Relaxed crystal structures

Y4Ni11In20 (C2/m), relaxed in r2SCAN:
{"group": "C2/m", "cell": {"a": 22.503, "b": 4.311, "c": 16.522, "beta": 124.69}, "sites": [["Y", "4i", 0.2718, 0, 0.6753], ["Y", "4i", 0.3818, 0, 0.1684], ["Ni", "2a", 0, 0, 0], ["Ni", "4i", 0.0056, 0, 0.694], ["Ni", "4i", 0.1525, 0, 0.3791], ["Ni", "4i", 0.2482, 0, 0.8838], ["Ni", "4i", 0.3657, 0, 0.3982], ["Ni", "4i", 0.4774, 0, 0.9001], ["In", "4i", 0.0405, 0, 0.8781], ["In", "4i", 0.1024, 0, 0.4917], ["In", "4i", 0.1107, 0, 0.1903], ["In", "4i", 0.1278, 0, 0.6961], ["In", "4i", 0.2037, 0, 0.0024], ["In", "4i", 0.2543, 0, 0.2096], ["In", "4i", 0.2977, 0, 0.4969], ["In", "4i", 0.3857, 0, 0.9489], ["In", "4i", 0.4364, 0, 0.71], ["In", "4i", 0.4906, 0, 0.405]]}

Y2NiSi3 (Fddd), relaxed in r2SCAN:
{"group": "Fddd", "origin": 2, "cell": {"a": 7.912, "b": 13.7, "c": 16.346}, "sites": [["Y", "16g", 0.125, 0.125, 0.2478], ["Y", "16g", 0.125, 0.125, 0.5001], ["Ni", "16f", 0.125, 0.4585, 0.125], ["Si", "16f", 0.125, 0.2976, 0.125], ["Si", "32h", 0.3826, 0.2112, 0.1249]]}

Y3NiSi3 (C2/m), relaxed in r2SCAN:
{"group": "C2/m", "cell": {"a": 17.832, "b": 4.135, "c": 7.904, "beta": 102.78}, "sites": [["Y", "2a", 0, 0, 0], ["Y", "2c", 0, 0, 0.5], ["Y", "4i", 0.1819, 0, 0.3406], ["Y", "4i", 0.1842, 0, 0.8426], ["Ni", "4i", 0.4327, 0, 0.7159], ["Si", "4i", 0.3615, 0, 0.4327], ["Si", "4i", 0.3619, 0, 0.9286], ["Si", "4i", 0.4398, 0, 0.2199]]}

Y2NiGe3 (Fddd), relaxed in r2SCAN:
{"group": "Fddd", "origin": 2, "cell": {"a": 8.158, "b": 14.125, "c": 16.34}, "sites": [["Y", "16g", 0.125, 0.125, 0.2481], ["Y", "16g", 0.125, 0.125, 0.5005], ["Ni", "16f", 0.125, 0.4588, 0.125], ["Ge", "16f", 0.125, 0.2996, 0.125], ["Ge", "32h", 0.3848, 0.2122, 0.1255]]}

YNiSi (P63/mmc), no spin, relaxed in r2SCAN:
{"group": "P6_3/mmc", "cell": {"a": 3.932, "c": 8.136}, "sites": [["Y", "2a", 0, 0, 0], ["Ni", "2c", "1/3", "2/3", 0.25], ["Si", "2d", "1/3", "2/3", 0.75]]}

Y2NiSi3 (Fddd), relaxed in PBEsol:
{"group": "Fddd", "origin": 2, "cell": {"a": 7.886, "b": 13.651, "c": 16.02}, "sites": [["Y", "16g", 0.125, 0.125, 0.2475], ["Y", "16g", 0.125, 0.125, 0.5], ["Ni", "16f", 0.125, 0.4586, 0.125], ["Si", "16f", 0.125, 0.2974, 0.125], ["Si", "32h", 0.3825, 0.2111, 0.1248]]}

Y2NiSi3 (Fmmm), relaxed in r2SCAN:
{"group": "Fmmm", "cell": {"a": 7.906, "b": 13.718, "c": 8.17}, "sites": [["Y", "8i", 0, 0, 0.2454], ["Y", "8f", 0.25, 0.25, 0.25], ["Ni", "8h", 0, 0.3333, 0], ["Si", "8h", 0, 0.1716, 0], ["Si", "16o", 0.259, 0.0858, 0]]}

Y2NiSi3 (Pmmn), relaxed in r2SCAN:
{"group": "Pmmn", "origin": 2, "cell": {"a": 4.108, "b": 3.926, "c": 13.403}, "sites": [["Y", "2a", 0.25, 0.25, 0.8271], ["Y", "2b", 0.25, 0.75, 0.5861], ["Ni", "2a", 0.25, 0.25, 0.0846], ["Si", "2a", 0.25, 0.25, 0.2523], ["Si", "2b", 0.25, 0.75, 0.3621], ["Si", "2b", 0.25, 0.75, -0.0022]]}
